Relaxed surfaces of Al3Si (Pm-3m)

Miller indices refer to the conventional cell with roughly a = 4.0 Å. A slab's termination, or an adsorbate's site, needn't be the most stable one. Unless it was free, the lattice is the bulk crystal's, which may come from another functional.

A (111) slab with N added as an adsorbate (Al12NSi4), relaxed in RPBE with the first 8 atoms held:
17
Lattice="5.6812 0 0 2.8406 4.9201 0 0 0 20.8781" pbc="T T F"
Al 1.433 0.827 5.659
Al 4.248 0.827 5.659
Al 2.841 3.265 5.659
Si 5.681 3.28 5.835
Si 2.841 1.64 8.044
Al 5.681 1.632 8.041
Al 4.254 4.104 8.041
Al 7.109 4.104 8.041
Si 0 0 10.326
Al 2.841 0.029 10.309
Al 1.445 2.446 10.309
Al 4.236 2.446 10.309
Si 5.681 3.28 12.346
Al 1.365 0.788 12.837
Al 4.316 0.788 12.837
Al 2.841 3.343 12.837
N 2.841 1.64 13.552

A (111) slab with N added as an adsorbate (Al12NSi4), relaxed in RPBE with the first 8 atoms held:
17
Lattice="5.6812 0 0 2.8406 4.9201 0 0 0 20.8781" pbc="T T F"
Al 1.433 0.827 5.659
Al 4.248 0.827 5.659
Al 2.841 3.265 5.659
Si 5.681 3.28 5.835
Si 2.841 1.64 8.044
Al 5.681 1.632 8.041
Al 4.254 4.104 8.041
Al 7.109 4.104 8.041
Si 2.841 4.858 10.201
Al 2.841 0.19 10.374
Al 4.271 2.533 10.362
Al 7.091 2.533 10.362
Si 5.681 3.576 12.426
Al 2.841 3.637 12.762
Al 1.494 1.235 12.859
Al 4.187 1.235 12.859
N 5.681 0.393 13.541
